Relaxed surfaces of N5Zr6Au2 (R-3m)

Miller indices refer to the conventional cell with roughly a = 3.3 Å, c = 59.0 Å. A slab's termination, or an adsorbate's site, needn't be the most stable one. Unless it was free, the lattice is the bulk crystal's, which may come from another functional.

A (0001) slab (2 Au, 5 N and 6 Zr atoms), relaxed in RPBE:
13
Lattice="3.2832 0 0 -1.6416 2.8433 0 0 0 32.5917" pbc="T T F"
Au 0 0 7.526
Zr 1.642 0.948 9.712
N 0 1.896 10.986
Zr 0 0 12.287
N 1.642 0.948 13.646
Zr 0 1.896 14.993
N 0 0 16.296
Zr 1.642 0.948 17.599
N 0 1.896 18.945
Zr 0 0 20.304
N 1.642 0.948 21.606
Zr 0 1.896 22.88
Au 0 0 25.066

A (0001) slab with F added as an adsorbate (8 Au, 1 F, 20 N and 24 Zr atoms), relaxed in RPBE with the first 28 atoms held:
53
Lattice="6.5664 0 0 -3.2832 5.6867 0 0 0 32.5917" pbc="T T F"
Au 0 0 6.276
Au 3.283 0 6.276
Au -1.642 2.843 6.276
Au 1.642 2.843 6.276
Zr 1.642 0.948 8.462
Zr 4.925 0.948 8.462
Zr 0 3.791 8.462
Zr 3.283 3.791 8.462
N 0 1.896 9.736
N 3.283 1.896 9.736
N -1.642 4.739 9.736
N 1.642 4.739 9.736
Zr 0 0 11.037
Zr 3.283 0 11.037
Zr -1.642 2.843 11.037
Zr 1.642 2.843 11.037
N 1.642 0.948 12.396
N 4.925 0.948 12.396
N 0 3.791 12.396
N 3.283 3.791 12.396
Zr 0 1.896 13.743
Zr 3.283 1.896 13.743
Zr -1.642 4.739 13.743
Zr 1.642 4.739 13.743
N 0 0 15.046
N 3.283 0 15.046
N -1.642 2.843 15.046
N 1.642 2.843 15.046
Zr 1.641 0.947 16.356
Zr 4.926 0.947 16.356
Zr 0 3.791 16.359
Zr 3.283 3.792 16.356
N 0 1.898 17.688
N 3.283 1.896 17.69
N -1.639 4.738 17.688
N 1.639 4.738 17.688
Zr 0 0 19.048
Zr 3.283 0.006 19.062
Zr 1.647 2.84 19.062
Zr 4.92 2.84 19.062
N 1.641 0.948 20.373
N 4.925 0.948 20.373
N 0 3.791 20.366
N 3.283 3.792 20.373
Zr 0 1.892 21.603
Zr -1.645 4.741 21.603
Zr 1.645 4.741 21.603
Zr 3.283 1.896 21.674
Au 0 0 23.774
Au -1.594 2.871 23.78
Au 1.594 2.871 23.78
Au 0 5.631 23.78
F 0 3.791 25.445

A (0001) slab with F added as an adsorbate (8 Au, 1 F, 20 N and 24 Zr atoms), relaxed in RPBE with the first 28 atoms held:
53
Lattice="6.5664 0 0 -3.2832 5.6867 0 0 0 32.5917" pbc="T T F"
Au 0 0 6.276
Au 3.283 0 6.276
Au -1.642 2.843 6.276
Au 1.642 2.843 6.276
Zr 1.642 0.948 8.462
Zr 4.925 0.948 8.462
Zr 0 3.791 8.462
Zr 3.283 3.791 8.462
N 0 1.896 9.736
N 3.283 1.896 9.736
N -1.642 4.739 9.736
N 1.642 4.739 9.736
Zr 0 0 11.037
Zr 3.283 0 11.037
Zr -1.642 2.843 11.037
Zr 1.642 2.843 11.037
N 1.642 0.948 12.396
N 4.925 0.948 12.396
N 0 3.791 12.396
N 3.283 3.791 12.396
Zr 0 1.896 13.743
Zr 3.283 1.896 13.743
Zr -1.642 4.739 13.743
Zr 1.642 4.739 13.743
N 0 0 15.046
N 3.283 0 15.046
N -1.642 2.843 15.046
N 1.642 2.843 15.046
Zr 1.642 0.948 16.358
Zr 4.925 0.948 16.358
Zr 0 3.791 16.358
Zr 3.283 3.791 16.359
N 0 1.896 17.689
N 3.283 1.893 17.69
N -1.639 4.74 17.69
N 1.639 4.74 17.69
Zr 3.283 0 19.071
Zr 1.645 2.845 19.057
Zr 4.921 2.845 19.057
Zr 3.283 5.683 19.057
N 1.646 0.945 20.371
N 4.921 0.945 20.371
N 0 3.796 20.371
N 3.283 3.791 20.38
Zr 0 1.896 21.574
Zr 3.283 1.915 21.636
Zr -1.658 4.729 21.636
Zr 1.658 4.729 21.636
Au 3.283 0 23.789
Au 0 0.083 23.779
Au -1.569 2.802 23.779
Au 1.569 2.802 23.779
F 0 1.896 25.498

A (0001) slab with F added as an adsorbate (8 Au, 1 F, 20 N and 24 Zr atoms), relaxed in RPBE with the first 28 atoms held:
53
Lattice="6.5664 0 0 -3.2832 5.6867 0 0 0 32.5917" pbc="T T F"
Au 0 0 6.276
Au 3.283 0 6.276
Au -1.642 2.843 6.276
Au 1.642 2.843 6.276
Zr 1.642 0.948 8.462
Zr 4.925 0.948 8.462
Zr 0 3.791 8.462
Zr 3.283 3.791 8.462
N 0 1.896 9.736
N 3.283 1.896 9.736
N -1.642 4.739 9.736
N 1.642 4.739 9.736
Zr 0 0 11.037
Zr 3.283 0 11.037
Zr -1.642 2.843 11.037
Zr 1.642 2.843 11.037
N 1.642 0.948 12.396
N 4.925 0.948 12.396
N 0 3.791 12.396
N 3.283 3.791 12.396
Zr 0 1.896 13.743
Zr 3.283 1.896 13.743
Zr -1.642 4.739 13.743
Zr 1.642 4.739 13.743
N 0 0 15.046
N 3.283 0 15.046
N -1.642 2.843 15.046
N 1.642 2.843 15.046
Zr 1.643 0.948 16.359
Zr 4.924 0.948 16.359
Zr 0 3.791 16.354
Zr 3.283 3.79 16.359
N 0 1.896 17.69
N 3.283 1.896 17.694
N -1.641 4.739 17.69
N 1.641 4.739 17.69
Zr 0 0 19.061
Zr -1.638 2.846 19.06
Zr 1.638 2.846 19.06
Zr 0 5.682 19.06
N 1.642 0.948 20.374
N 4.924 0.948 20.374
N 0 3.791 20.381
N 3.283 3.79 20.374
Zr 0 1.877 21.624
Zr 3.283 1.896 21.605
Zr -1.657 4.748 21.624
Zr 1.657 4.748 21.624
Au 0 0 23.791
Au 3.283 0.001 23.786
Au 1.642 2.843 23.786
Au 4.924 2.843 23.786
F 0 0 25.866
